Relaxed structures: Immm RbO(011) on R-3c Al2O3(0001)

4 cells of RbO(011) on 4 of Al2O3(0001), with [100] along [10-10]; the film is strained by +3.2% and −0.7% in the plane and −1.0% along its normal. The learned potential PET-MAD placed the film on the substrate, for up to three pairs of terminations. DFT then relaxed up to 6 Å on each side of the interface, with the rest of the substrate held and the rest of the film rigid, and the same atoms of each slab alone.

The interface (64 Al, 128 O and 32 Rb atoms), relaxed in r2SCAN+rVV10:
224
Lattice="0 8.2256 0 -9.4981 0 0 0 0 48" pbc="T T F"
Al -4.748 2.742 7.082
Al 0.001 2.742 7.082
Al -7.123 6.855 7.082
Al -2.374 6.855 7.082
O -6.249 0.062 7.275
O -1.5 0.062 7.275
O -8.694 1.268 7.275
O -3.945 1.268 7.275
O -6.427 2.781 7.274
O -1.678 2.781 7.274
O -8.623 4.175 7.275
O -3.874 4.175 7.275
O -6.32 5.381 7.275
O -1.571 5.381 7.275
O -8.802 6.894 7.274
O -4.053 6.894 7.274
Al -7.123 1.37 8.158
Al -2.374 1.37 8.158
Al -4.749 5.483 8.158
Al 0 5.483 8.158
Al -4.749 0 8.421
Al 0 0 8.421
Al -7.123 4.112 8.421
Al -2.374 4.112 8.421
O -7.861 0.089 9.422
O -3.112 0.089 9.422
O -5.646 1.371 9.423
O -0.896 1.371 9.423
O -7.864 2.649 9.421
O -3.115 2.649 9.421
O -5.486 4.202 9.422
O -0.737 4.202 9.422
O -8.02 5.484 9.423
O -3.271 5.484 9.423
O -5.489 6.762 9.421
O -0.74 6.762 9.421
Al -4.749 2.741 10.296
Al 0 2.741 10.296
Al -7.123 6.854 10.296
Al -2.375 6.854 10.296
Al -7.124 1.371 10.753
Al -2.375 1.371 10.753
Al -4.749 5.484 10.753
Al 0 5.484 10.753
O -8.771 1.482 11.599
O -4.022 1.482 11.599
O -6.203 2.742 11.599
O -1.454 2.742 11.599
O -8.771 4.001 11.599
O -4.022 4.001 11.599
O -6.396 5.595 11.599
O -1.647 5.595 11.599
O -8.578 6.855 11.599
O -3.829 6.855 11.599
O -6.396 8.114 11.599
O -1.647 8.114 11.599
Al -4.749 0 12.437
Al 0 0 12.437
Al -7.124 4.113 12.437
Al -2.375 4.113 12.437
Al -4.749 2.742 12.919
Al 0 2.742 12.919
Al -7.124 6.855 12.919
Al -2.375 6.855 12.919
O -8.044 0 13.758
O -3.295 0 13.758
O -5.476 1.26 13.758
O -0.727 1.26 13.758
O -7.851 2.853 13.758
O -3.102 2.853 13.758
O -5.669 4.113 13.758
O -0.92 4.113 13.758
O -7.851 5.372 13.758
O -3.102 5.372 13.758
O -5.476 6.966 13.758
O -0.727 6.966 13.758
Al -7.124 1.371 14.595
Al -2.375 1.371 14.595
Al -4.749 5.484 14.595
Al 0 5.484 14.595
Al -4.749 0 15.078
Al 0 0 15.078
Al -7.124 4.113 15.078
Al -2.375 4.113 15.078
O -6.396 0.111 15.916
O -1.647 0.111 15.916
O -8.578 1.371 15.916
O -3.829 1.371 15.916
O -6.396 2.631 15.916
O -1.647 2.631 15.916
O -8.771 4.224 15.916
O -4.022 4.224 15.916
O -6.203 5.484 15.916
O -1.454 5.484 15.916
O -8.771 6.743 15.916
O -4.022 6.743 15.916
Al -4.749 2.742 16.754
Al 0 2.742 16.754
Al -7.124 6.855 16.754
Al -2.375 6.855 16.754
Al -7.124 1.371 17.237
Al -2.375 1.371 17.237
Al -4.749 5.484 17.237
Al 0 5.484 17.237
O -5.476 1.482 18.075
O -0.727 1.482 18.075
O -8.044 2.742 18.075
O -3.295 2.742 18.075
O -5.476 4.001 18.075
O -0.727 4.001 18.075
O -7.851 5.595 18.075
O -3.102 5.595 18.075
O -5.669 6.855 18.075
O -0.92 6.855 18.075
O -7.851 8.114 18.075
O -3.102 8.114 18.075
Al -7.144 4.086 18.936
Al -2.393 4.09 18.944
Al -9.481 0.027 18.966
Al -4.735 0.03 18.963
Al -7.112 6.852 19.277
Al -2.365 6.85 19.274
Al -4.753 2.753 19.431
Al -0.005 2.751 19.431
O -8.775 1.257 20.242
O -4.023 1.261 20.239
O -6.414 2.855 20.24
O -1.666 2.855 20.244
O -8.588 4.128 20.236
O -3.842 4.131 20.243
O -6.391 5.479 20.326
O -1.643 5.479 20.312
O -8.65 6.928 20.316
O -3.897 6.936 20.322
O -6.242 8.169 20.292
O -1.498 8.17 20.304
Al -7.134 1.419 21.327
Al -2.385 1.432 21.321
Al -9.483 5.436 21.355
Al -4.733 5.434 21.373
Al -9.488 0.058 21.625
Al -4.736 0.051 21.613
Al -7.129 4.064 21.56
Al -2.386 4.075 21.577
Al -7.121 6.829 21.828
Al -2.373 6.863 21.818
O -7.879 0.075 22.372
O -3.13 0.098 22.381
O -5.612 1.367 22.402
O -0.849 1.389 22.418
O -7.864 2.701 22.436
O -3.122 2.706 22.439
O -5.543 4.158 22.418
O -0.802 4.176 22.402
O -7.964 5.423 22.396
O -3.21 5.449 22.391
O -5.474 6.826 22.384
O -0.726 6.826 22.378
Al -4.751 2.74 23.065
Al -9.489 2.777 23.063
O -4.875 2.459 24.819
O -0.096 3.068 24.817
Rb -2.275 1.178 24.87
Rb -7.007 4.384 24.9
Rb -1.914 5.606 24.851
Rb -6.734 8.218 24.858
O -8.95 2.024 25.676
O -4.193 3.487 25.671
O -8.57 6.294 25.949
O -3.805 7.465 25.938
O -7.608 6.222 27.099
O -2.852 7.539 27.095
Rb -4.73 1.315 27.287
Rb -9.483 4.206 27.291
Rb -4.843 5.596 27.339
Rb -0.109 8.167 27.354
Rb -7.594 1.746 29.764
Rb -2.846 3.8 29.765
Rb -7.533 5.907 29.757
Rb -2.788 7.866 29.755
O -4.639 1.73 30.22
O -9.388 3.787 30.22
O -4.639 5.843 30.22
O -9.388 7.899 30.22
O -3.702 1.762 31.411
O -8.451 3.818 31.411
O -3.702 5.875 31.411
O -8.451 7.931 31.411
Rb -0.778 1.737 31.909
Rb -5.527 3.794 31.909
Rb -0.778 5.85 31.909
Rb -5.527 7.906 31.909
Rb -3.604 1.765 34.219
Rb -8.354 3.821 34.219
Rb -3.604 5.878 34.219
Rb -8.354 7.934 34.219
O -0.67 1.73 34.714
O -5.42 3.787 34.714
O -0.67 5.843 34.714
O -5.42 7.899 34.714
O -9.232 1.762 35.905
O -4.483 3.818 35.905
O -9.232 5.875 35.905
O -4.483 7.931 35.905
Rb -6.308 1.737 36.403
Rb -1.558 3.794 36.403
Rb -6.308 5.85 36.403
Rb -1.558 7.906 36.403
Rb -9.143 1.768 38.722
Rb -4.394 3.825 38.722
Rb -9.143 5.881 38.722
Rb -4.394 7.938 38.722
O -6.234 1.768 39.227
O -1.485 3.824 39.227
O -6.234 5.88 39.227
O -1.485 7.937 39.227
O -5.26 1.759 40.391
O -0.511 3.815 40.391
O -5.26 5.872 40.391
O -0.511 7.928 40.391
Rb -2.299 1.759 40.914
Rb -7.048 3.816 40.914
Rb -2.299 5.872 40.914
Rb -7.048 7.928 40.914

The strained slab of Immm RbO(011) alone (32 O and 32 Rb atoms), relaxed in r2SCAN+rVV10:
64
Lattice="0 8.2256 0 -9.4981 0 0 0 0 28.8" pbc="T T F"
Rb -2.111 1.728 6.562
Rb -6.86 3.785 6.562
Rb -2.111 5.841 6.562
Rb -6.86 7.897 6.562
O -8.658 1.728 7.095
O -3.909 3.784 7.095
O -8.658 5.841 7.095
O -3.909 7.897 7.095
O -7.651 1.728 8.223
O -2.902 3.785 8.223
O -7.651 5.841 8.223
O -2.902 7.898 8.223
Rb -4.765 1.729 8.754
Rb -0.016 3.785 8.754
Rb -4.765 5.842 8.754
Rb -0.016 7.898 8.754
Rb -7.569 1.747 11.06
Rb -2.82 3.803 11.06
Rb -7.569 5.86 11.06
Rb -2.82 7.916 11.06
O -4.646 1.733 11.55
O -9.395 3.79 11.55
O -4.646 5.846 11.55
O -9.395 7.902 11.55
O -3.709 1.765 12.741
O -8.458 3.821 12.741
O -3.709 5.878 12.741
O -8.458 7.934 12.741
Rb -0.784 1.74 13.239
Rb -5.534 3.797 13.239
Rb -0.784 5.853 13.239
Rb -5.534 7.909 13.239
Rb -3.611 1.768 15.549
Rb -8.36 3.825 15.549
Rb -3.611 5.881 15.549
Rb -8.36 7.937 15.549
O -0.677 1.733 16.044
O -5.426 3.79 16.044
O -0.677 5.846 16.044
O -5.426 7.902 16.044
O -9.239 1.765 17.235
O -4.49 3.821 17.235
O -9.239 5.878 17.235
O -4.49 7.934 17.235
Rb -6.314 1.74 17.732
Rb -1.565 3.797 17.732
Rb -6.314 5.853 17.732
Rb -1.565 7.909 17.732
Rb -9.15 1.771 20.051
Rb -4.401 3.828 20.051
Rb -9.15 5.884 20.051
Rb -4.401 7.941 20.051
O -6.241 1.771 20.556
O -1.492 3.827 20.556
O -6.241 5.883 20.556
O -1.492 7.94 20.556
O -5.267 1.762 21.721
O -0.518 3.818 21.721
O -5.267 5.875 21.721
O -0.518 7.931 21.721
Rb -2.306 1.762 22.243
Rb -7.055 3.819 22.243
Rb -2.306 5.875 22.243
Rb -7.055 7.931 22.243
